Relaxed structures from a DFT study of the gas-phase reaction Al(CH3CH(CH3)O)(CH3)2 + Si(OCH3)(OSiH3)3 → Al(CH3CH(CH3)O)(CH3O)(CH3) + Si(CH3)(OSiH3)3; second reactant: a molecular model of a methoxy group, surface modeled: silica

They can include metastable forms and fragments. Learned potentials proposed many of the starting structures.

A free molecule (1 C, 12 H, 4 O and 4 Si atoms, singlet), relaxed in ωB97X-D3(BJ):
21
pbc="F F F"
C -1.58 -2.189 -0.506
H -2.444 -2.729 -0.091
H -1.779 -1.964 -1.567
H -0.691 -2.838 -0.439
O -1.399 -0.996 0.242
Si -0.237 0.087 -0.101
O 1.252 -0.543 0.092
Si 2.416 -0.398 1.246
H 1.806 -0.437 2.6
H 3.148 0.882 1.073
H 3.355 -1.535 1.088
O -0.436 1.321 0.927
Si -1.515 1.694 2.115
H -1.126 3.015 2.665
H -1.465 0.673 3.191
H -2.89 1.767 1.561
O -0.354 0.569 -1.644
Si 0.744 0.842 -2.839
H 1.213 -0.45 -3.402
H 1.908 1.598 -2.311
H 0.074 1.63 -3.901

A free molecule (1 Al, 5 C, 13 H and 2 O atoms, singlet), relaxed in ωB97X-D3(BJ):
21
pbc="F F F"
Al -0.493 1.075 0.209
C -0.672 0.964 2.136
H -1.406 1.692 2.516
H 0.292 1.177 2.629
H -0.982 -0.042 2.463
C -0.327 -2.386 -0.164
H -1.118 -2.399 -0.929
H -0.782 -2.106 0.802
H 0.078 -3.406 -0.065
C 0.766 -1.392 -0.546
H 1.214 -1.72 -1.503
C 1.874 -1.326 0.503
H 2.634 -0.586 0.211
H 1.462 -1.036 1.484
H 2.37 -2.303 0.618
O 0.21 -0.112 -0.775
C -1.019 2.786 -1.963
H -0.557 1.992 -2.576
H -0.446 3.717 -2.117
H -2.044 2.957 -2.338
O -1.051 2.455 -0.595

A free molecule (1 C, 12 H, 3 O and 4 Si atoms, singlet), relaxed in ωB97X-D3(BJ):
20
pbc="F F F"
C 0.339 -1.264 -2.48
H 0.729 -0.555 -3.225
H -0.621 -1.658 -2.845
H 1.048 -2.101 -2.393
Si 0.118 -0.435 -0.853
O 1.532 0.203 -0.34
Si 2.262 0.462 1.107
H 2.734 1.867 1.166
H 3.418 -0.456 1.252
H 1.303 0.22 2.218
O -0.982 0.768 -0.97
Si -1.217 2.235 -0.274
H -2.621 2.328 0.195
H -0.3 2.41 0.883
H -0.954 3.306 -1.268
O -0.403 -1.505 0.267
Si -1.376 -1.464 1.588
H -0.672 -2.102 2.727
H -2.632 -2.202 1.305
H -1.706 -0.057 1.942

The products' complex (1 Al, 6 C, 25 H, 5 O and 4 Si atoms, singlet), relaxed in ωB97X-D3(BJ):
41
pbc="F F F"
Al 1.079 -0.051 -1.031
C 2.487 1.448 1.691
H 3.217 0.645 1.506
H 2.842 2.044 2.544
H 2.45 2.094 0.801
C 2.679 -1.119 -1.275
H 2.894 -1.282 -2.345
H 3.569 -0.63 -0.846
H 2.583 -2.113 -0.806
C -1.621 -0.046 -3.283
H -2.176 0.69 -2.682
H -0.706 0.439 -3.662
H -2.244 -0.336 -4.143
C -1.266 -1.264 -2.44
H -2.194 -1.716 -2.045
C -0.488 -2.321 -3.212
H -1.082 -2.7 -4.057
H -0.231 -3.166 -2.555
H 0.447 -1.897 -3.613
O -0.504 -0.857 -1.305
C 0.138 2.558 -1.309
H -0.097 3.093 -2.247
H -0.81 2.132 -0.924
H 0.48 3.309 -0.572
O 1.126 1.586 -1.529
Si 0.828 0.748 2.057
O 0.352 -0.111 0.695
Si -1.267 -0.789 0.463
H -2.366 0.052 -0.082
H -1.564 -0.582 1.943
H -1.461 -2.26 0.404
O -0.252 1.929 2.305
Si -1.746 2.151 2.96
H -2.785 1.995 1.915
H -1.791 3.536 3.492
H -1.98 1.189 4.064
O 0.881 -0.272 3.313
Si 0.266 -1.708 3.828
H 0.162 -2.655 2.69
H -1.062 -1.516 4.457
H 1.213 -2.251 4.832

The reactants' complex (1 Al, 6 C, 25 H, 5 O and 4 Si atoms, singlet), relaxed in ωB97X-D3(BJ):
41
pbc="F F F"
Al -0.326 0.892 -1.012
C -0.759 2.681 -0.338
H -1.745 3.03 -0.692
H -0.775 2.729 0.763
H -0.019 3.425 -0.684
C -0.144 0.648 -2.956
H -1.138 0.699 -3.435
H 0.465 1.431 -3.439
H 0.287 -0.33 -3.234
C -3.292 0.133 -0.573
H -3.259 0.858 0.253
H -3.068 0.672 -1.511
H -4.318 -0.258 -0.655
C -2.289 -1 -0.35
H -2.584 -1.547 0.566
C -2.314 -1.984 -1.52
H -1.623 -2.821 -1.349
H -3.326 -2.398 -1.655
H -2.019 -1.481 -2.454
O -0.981 -0.492 -0.131
C 2.584 0.632 -1.263
H 2.467 1.523 -1.892
H 3.53 0.688 -0.71
H 2.556 -0.269 -1.889
O 1.486 0.601 -0.325
Si 1.693 -0.101 1.189
O 0.552 0.47 2.156
Si -0.929 -0.019 2.716
H -2.015 0.811 2.161
H -0.874 0.211 4.185
H -1.146 -1.463 2.482
O 3.139 0.397 1.713
Si 3.632 1.29 3.011
H 5.113 1.339 2.969
H 3.179 0.651 4.27
H 3.08 2.664 2.919
O 1.71 -1.696 1.026
Si 0.994 -2.874 0.117
H 0.916 -2.45 -1.3
H -0.331 -3.238 0.659
H 1.892 -4.054 0.213
